Relaxed structures from a DFT study of C6H6 adsorbed on Al-terminated γ-TiAl(110)

They can include metastable forms and reference structures, such as a clean host or a free molecule. Learned potentials proposed many of the starting structures, and made any amorphous part.

A slab (Al48C6H6Ti36), relaxed in rev-vdW-DF2 with the first 48 atoms held:
96
Lattice="12.1905 0 0 -4.0635 11.2331 0 0 0 25" pbc="T T F"
Al 0 1.404 6
Al 4.064 1.404 6
Al 8.127 1.404 6
Al 0 4.212 6
Al 4.064 4.212 6
Al 8.127 4.212 6
Al 0 7.021 6
Al 4.064 7.021 6
Al 8.127 7.021 6
Al 0 9.829 6
Al 4.064 9.829 6
Al 8.127 9.829 6
Ti 2.032 0 7.404
Ti 6.095 0 7.404
Ti 10.159 0 7.404
Ti 2.032 2.808 7.404
Ti 6.095 2.808 7.404
Ti 10.159 2.808 7.404
Ti -2.032 5.617 7.404
Ti 2.032 5.617 7.404
Ti 6.095 5.617 7.404
Ti -2.032 8.425 7.404
Ti 2.032 8.425 7.404
Ti 6.095 8.425 7.404
Al 0 1.404 8.808
Al 4.064 1.404 8.808
Al 8.127 1.404 8.808
Al 0 4.212 8.808
Al 4.064 4.212 8.808
Al 8.127 4.212 8.808
Al 0 7.021 8.808
Al 4.064 7.021 8.808
Al 8.127 7.021 8.808
Al 0 9.829 8.808
Al 4.064 9.829 8.808
Al 8.127 9.829 8.808
Ti 2.032 0 10.212
Ti 6.095 0 10.212
Ti 10.159 0 10.212
Ti 2.032 2.808 10.212
Ti 6.095 2.808 10.212
Ti 10.159 2.808 10.212
Ti -2.032 5.617 10.212
Ti 2.032 5.617 10.212
Ti 6.095 5.617 10.212
Ti -2.032 8.425 10.212
Ti 2.032 8.425 10.212
Ti 6.095 8.425 10.212
Al 0.002 1.403 11.638
Al 4.064 1.407 11.631
Al 8.125 1.403 11.638
Al 0 4.21 11.637
Al 4.064 4.215 11.636
Al 8.126 4.212 11.637
Al -0.001 7.018 11.636
Al 4.064 7.023 11.637
Al 8.128 7.022 11.637
Al 0 9.826 11.631
Al 4.062 9.83 11.638
Al 8.129 9.83 11.638
Ti 2.051 0 13.046
Ti 6.076 0 13.046
Ti 2.04 2.81 13.046
Ti 6.089 2.81 13.046
Ti 2.032 5.617 13.048
Ti 6.098 5.621 13.05
Ti 10.156 5.612 13.05
Ti -2.025 8.423 13.046
Ti 2.024 8.424 13.046
Ti 10.159 0 13.053
Ti 10.158 2.804 13.052
Ti 6.096 8.43 13.052
Al 0.011 1.402 14.367
Al 4.064 1.409 14.385
Al 8.115 1.401 14.367
Al 0.002 4.208 14.368
Al 4.064 4.217 14.364
Al 8.123 4.209 14.369
Al -0.001 7.016 14.364
Al 4.061 7.026 14.368
Al 8.131 7.024 14.369
Al -0.001 9.825 14.385
Al 4.052 9.832 14.367
Al 8.139 9.832 14.366
C 5.416 0.228 17.544
H 6.492 0.41 17.532
C 3.145 1.077 17.541
C 4.527 1.307 17.538
H 2.451 1.921 17.533
H 4.91 2.329 17.54
H -0.903 8.903 17.534
H 1.555 9.311 17.521
C -0.52 9.926 17.536
C 0.862 10.155 17.535
H -2.485 10.823 17.539
C -1.409 11.004 17.548

A slab (Al48C6H6Ti36), relaxed in rev-vdW-DF2 with the first 48 atoms held:
96
Lattice="12.1905 0 0 -4.0635 11.2331 0 0 0 25" pbc="T T F"
Al 0 1.404 6
Al 4.064 1.404 6
Al 8.127 1.404 6
Al 0 4.212 6
Al 4.064 4.212 6
Al 8.127 4.212 6
Al 0 7.021 6
Al 4.064 7.021 6
Al 8.127 7.021 6
Al 0 9.829 6
Al 4.064 9.829 6
Al 8.127 9.829 6
Ti 2.032 0 7.404
Ti 6.095 0 7.404
Ti 10.159 0 7.404
Ti 2.032 2.808 7.404
Ti 6.095 2.808 7.404
Ti 10.159 2.808 7.404
Ti -2.032 5.617 7.404
Ti 2.032 5.617 7.404
Ti 6.095 5.617 7.404
Ti -2.032 8.425 7.404
Ti 2.032 8.425 7.404
Ti 6.095 8.425 7.404
Al 0 1.404 8.808
Al 4.064 1.404 8.808
Al 8.127 1.404 8.808
Al 0 4.212 8.808
Al 4.064 4.212 8.808
Al 8.127 4.212 8.808
Al 0 7.021 8.808
Al 4.064 7.021 8.808
Al 8.127 7.021 8.808
Al 0 9.829 8.808
Al 4.064 9.829 8.808
Al 8.127 9.829 8.808
Ti 2.032 0 10.212
Ti 6.095 0 10.212
Ti 10.159 0 10.212
Ti 2.032 2.808 10.212
Ti 6.095 2.808 10.212
Ti 10.159 2.808 10.212
Ti -2.032 5.617 10.212
Ti 2.032 5.617 10.212
Ti 6.095 5.617 10.212
Ti -2.032 8.425 10.212
Ti 2.032 8.425 10.212
Ti 6.095 8.425 10.212
Al -0.001 1.401 11.636
Al 4.064 1.406 11.637
Al 8.128 1.405 11.637
Al 0 4.21 11.631
Al 4.062 4.214 11.638
Al 8.129 4.214 11.638
Al 0 7.023 11.631
Al 4.061 7.019 11.638
Al 8.129 7.02 11.638
Al 0.001 9.832 11.636
Al 4.063 9.828 11.637
Al 8.127 9.827 11.637
Ti 2.032 0 13.048
Ti 6.098 0.004 13.049
Ti 2.024 2.807 13.046
Ti 10.166 2.807 13.046
Ti -2.013 5.617 13.046
Ti 2.012 5.616 13.047
Ti -2.024 8.426 13.046
Ti 2.025 8.427 13.045
Ti 6.093 11.229 13.049
Ti 6.096 2.813 13.052
Ti 6.096 5.617 13.053
Ti 6.094 8.42 13.052
Al -0.001 1.399 14.364
Al 4.061 1.409 14.368
Al 8.131 1.407 14.369
Al 0 4.208 14.385
Al 4.052 4.215 14.367
Al 8.139 4.215 14.367
Al 0.001 7.026 14.385
Al 4.052 7.018 14.366
Al 8.138 7.018 14.367
Al 0.001 9.834 14.364
Al 4.06 9.825 14.369
Al 8.13 9.824 14.368
H -1.009 3.37 17.534
H 1.474 3.586 17.54
C -0.547 4.359 17.537
C 0.849 4.481 17.545
H 9.755 5.407 17.521
C -1.348 5.503 17.538
H 2.526 5.841 17.549
C -0.758 6.768 17.53
C 0.637 6.889 17.537
H -1.384 7.663 17.515
H 1.1 7.879 17.533
C 1.439 5.746 17.553

A slab (Al48C6H6Ti36), relaxed in rev-vdW-DF2 with the first 48 atoms held:
96
Lattice="12.1905 0 0 -4.0635 11.2331 0 0 0 25" pbc="T T F"
Al 0 1.404 6
Al 4.064 1.404 6
Al 8.127 1.404 6
Al 0 4.212 6
Al 4.064 4.212 6
Al 8.127 4.212 6
Al 0 7.021 6
Al 4.064 7.021 6
Al 8.127 7.021 6
Al 0 9.829 6
Al 4.064 9.829 6
Al 8.127 9.829 6
Ti 2.032 0 7.404
Ti 6.095 0 7.404
Ti 10.159 0 7.404
Ti 2.032 2.808 7.404
Ti 6.095 2.808 7.404
Ti 10.159 2.808 7.404
Ti -2.032 5.617 7.404
Ti 2.032 5.617 7.404
Ti 6.095 5.617 7.404
Ti -2.032 8.425 7.404
Ti 2.032 8.425 7.404
Ti 6.095 8.425 7.404
Al 0 1.404 8.808
Al 4.064 1.404 8.808
Al 8.127 1.404 8.808
Al 0 4.212 8.808
Al 4.064 4.212 8.808
Al 8.127 4.212 8.808
Al 0 7.021 8.808
Al 4.064 7.021 8.808
Al 8.127 7.021 8.808
Al 0 9.829 8.808
Al 4.064 9.829 8.808
Al 8.127 9.829 8.808
Ti 2.032 0 10.212
Ti 6.095 0 10.212
Ti 10.159 0 10.212
Ti 2.032 2.808 10.212
Ti 6.095 2.808 10.212
Ti 10.159 2.808 10.212
Ti -2.032 5.617 10.212
Ti 2.032 5.617 10.212
Ti 6.095 5.617 10.212
Ti -2.032 8.425 10.212
Ti 2.032 8.425 10.212
Ti 6.095 8.425 10.212
Al 0 1.403 11.637
Al 4.063 1.402 11.637
Al 8.128 1.407 11.635
Al 0.001 4.214 11.637
Al 4.063 4.21 11.636
Al 8.127 4.215 11.637
Al 0.002 7.022 11.638
Al 4.063 7.018 11.631
Al 8.125 7.022 11.638
Al 0.002 9.828 11.638
Al 4.064 9.832 11.631
Al 8.125 9.828 11.638
Ti 6.103 0.002 13.046
Ti 10.152 0.002 13.046
Ti 2.029 2.804 13.05
Ti 6.095 2.809 13.048
Ti 10.161 2.813 13.049
Ti 2.038 5.615 13.046
Ti 6.087 5.616 13.046
Ti 2.051 8.426 13.047
Ti 6.076 8.425 13.046
Ti -2.031 5.622 13.052
Ti -2.032 8.425 13.053
Ti -2.033 11.229 13.052
Al -0.004 1.401 14.369
Al 4.066 1.4 14.368
Al 8.129 1.41 14.364
Al 0.004 4.216 14.37
Al 4.062 4.208 14.365
Al 8.125 4.218 14.368
Al 0.012 7.024 14.367
Al 4.063 7.017 14.385
Al 8.116 7.023 14.367
Al 0.011 9.827 14.367
Al 4.064 9.835 14.386
Al 8.116 9.826 14.367
H 6.525 8.176 17.54
H 1.576 8.735 17.547
C 4.883 9.579 17.537
C 3.491 9.735 17.539
H 5.531 10.457 17.521
H 3.054 10.736 17.531
H 5.048 6.175 17.554
H 2.571 6.454 17.55
C 4.61 7.176 17.552
C 3.219 7.333 17.554
C 5.441 8.299 17.552
C 2.66 8.612 17.556

A slab (Al48C6H6Ti36), relaxed in rev-vdW-DF2 with the first 48 atoms held:
96
Lattice="12.1905 0 0 -4.0635 11.2331 0 0 0 25" pbc="T T F"
Al 0 1.404 6
Al 4.064 1.404 6
Al 8.127 1.404 6
Al 0 4.212 6
Al 4.064 4.212 6
Al 8.127 4.212 6
Al 0 7.021 6
Al 4.064 7.021 6
Al 8.127 7.021 6
Al 0 9.829 6
Al 4.064 9.829 6
Al 8.127 9.829 6
Ti 2.032 0 7.404
Ti 6.095 0 7.404
Ti 10.159 0 7.404
Ti 2.032 2.808 7.404
Ti 6.095 2.808 7.404
Ti 10.159 2.808 7.404
Ti -2.032 5.617 7.404
Ti 2.032 5.617 7.404
Ti 6.095 5.617 7.404
Ti -2.032 8.425 7.404
Ti 2.032 8.425 7.404
Ti 6.095 8.425 7.404
Al 0 1.404 8.808
Al 4.064 1.404 8.808
Al 8.127 1.404 8.808
Al 0 4.212 8.808
Al 4.064 4.212 8.808
Al 8.127 4.212 8.808
Al 0 7.021 8.808
Al 4.064 7.021 8.808
Al 8.127 7.021 8.808
Al 0 9.829 8.808
Al 4.064 9.829 8.808
Al 8.127 9.829 8.808
Ti 2.032 0 10.212
Ti 6.095 0 10.212
Ti 10.159 0 10.212
Ti 2.032 2.808 10.212
Ti 6.095 2.808 10.212
Ti 10.159 2.808 10.212
Ti -2.032 5.617 10.212
Ti 2.032 5.617 10.212
Ti 6.095 5.617 10.212
Ti -2.032 8.425 10.212
Ti 2.032 8.425 10.212
Ti 6.095 8.425 10.212
Al 0 1.407 11.632
Al 4.061 1.403 11.638
Al 8.129 1.403 11.638
Al 0.001 4.215 11.636
Al 4.063 4.212 11.637
Al 8.127 4.21 11.637
Al 0 7.023 11.637
Al 4.064 7.021 11.637
Al 8.126 7.018 11.636
Al -0.002 9.83 11.638
Al 4.066 9.83 11.638
Al 8.127 9.826 11.631
Ti 2.013 0 13.046
Ti 10.178 0 13.047
Ti 2.025 2.81 13.046
Ti 10.166 2.809 13.046
Ti -2.032 5.617 13.048
Ti 2.034 5.621 13.05
Ti 6.093 5.612 13.049
Ti -2.04 8.424 13.047
Ti 6.102 8.423 13.046
Ti 6.095 0 13.053
Ti 6.094 2.804 13.052
Ti 2.033 8.429 13.052
Al 0 1.409 14.386
Al 4.052 1.401 14.367
Al 8.138 1.402 14.367
Al 0.001 4.217 14.364
Al 4.06 4.209 14.37
Al 8.129 4.208 14.368
Al -0.002 7.025 14.368
Al 4.067 7.024 14.37
Al 8.126 7.016 14.364
Al -0.011 9.831 14.367
Al 4.075 9.832 14.367
Al 8.126 9.824 14.386
H 2.429 0.274 17.54
H 7.09 8.939 17.542
H -2.624 9.223 17.527
C 7.525 9.941 17.549
C -3.274 10.1 17.543
C 1.345 0.148 17.555
C 11.311 1.109 17.562
C 0.511 1.269 17.555
H 10.661 1.987 17.558
H 0.946 2.271 17.557
H 5.608 10.936 17.561
C 6.692 11.062 17.566

A slab (Al48C6H6Ti36), relaxed in rev-vdW-DF2 with the first 48 atoms held:
96
Lattice="12.1905 0 0 -4.0635 11.2331 0 0 0 25" pbc="T T F"
Al 0 1.404 6
Al 4.064 1.404 6
Al 8.127 1.404 6
Al 0 4.212 6
Al 4.064 4.212 6
Al 8.127 4.212 6
Al 0 7.021 6
Al 4.064 7.021 6
Al 8.127 7.021 6
Al 0 9.829 6
Al 4.064 9.829 6
Al 8.127 9.829 6
Ti 2.032 0 7.404
Ti 6.095 0 7.404
Ti 10.159 0 7.404
Ti 2.032 2.808 7.404
Ti 6.095 2.808 7.404
Ti 10.159 2.808 7.404
Ti -2.032 5.617 7.404
Ti 2.032 5.617 7.404
Ti 6.095 5.617 7.404
Ti -2.032 8.425 7.404
Ti 2.032 8.425 7.404
Ti 6.095 8.425 7.404
Al 0 1.404 8.808
Al 4.064 1.404 8.808
Al 8.127 1.404 8.808
Al 0 4.212 8.808
Al 4.064 4.212 8.808
Al 8.127 4.212 8.808
Al 0 7.021 8.808
Al 4.064 7.021 8.808
Al 8.127 7.021 8.808
Al 0 9.829 8.808
Al 4.064 9.829 8.808
Al 8.127 9.829 8.808
Ti 2.032 0 10.212
Ti 6.095 0 10.212
Ti 10.159 0 10.212
Ti 2.032 2.808 10.212
Ti 6.095 2.808 10.212
Ti 10.159 2.808 10.212
Ti -2.032 5.617 10.212
Ti 2.032 5.617 10.212
Ti 6.095 5.617 10.212
Ti -2.032 8.425 10.212
Ti 2.032 8.425 10.212
Ti 6.095 8.425 10.212
Al 0 1.402 11.637
Al 4.064 1.407 11.636
Al 8.126 1.403 11.637
Al -0.001 4.21 11.636
Al 4.064 4.215 11.637
Al 8.128 4.213 11.637
Al 0 7.018 11.631
Al 4.062 7.022 11.638
Al 8.129 7.022 11.638
Al 0 9.832 11.631
Al 4.061 9.828 11.638
Al 8.129 9.828 11.638
Ti 2.04 0.001 13.046
Ti 6.089 0.002 13.046
Ti 2.032 2.808 13.048
Ti 6.098 2.813 13.049
Ti 10.156 2.804 13.049
Ti -2.025 5.615 13.046
Ti 2.024 5.615 13.046
Ti -2.013 8.425 13.046
Ti 2.013 8.425 13.047
Ti 6.096 5.621 13.052
Ti 6.095 8.425 13.053
Ti 6.094 11.229 13.052
Al 0.003 1.399 14.368
Al 4.065 1.409 14.364
Al 8.123 1.401 14.369
Al -0.002 4.208 14.364
Al 4.061 4.217 14.368
Al 8.131 4.216 14.369
Al -0.001 7.016 14.386
Al 4.053 7.023 14.367
Al 8.138 7.024 14.367
Al 0 9.834 14.386
Al 4.052 9.826 14.367
Al 8.138 9.827 14.367
H -1.49 6.422 17.535
C -0.841 7.3 17.547
H -2.483 8.704 17.538
C -0.567 9.703 17.546
H 1.473 10.424 17.544
H -1.004 10.704 17.542
H 0.987 6.142 17.551
C 0.55 7.143 17.551
H 2.466 8.142 17.556
C 1.381 8.265 17.563
C -1.399 8.58 17.553
C 0.824 9.545 17.552
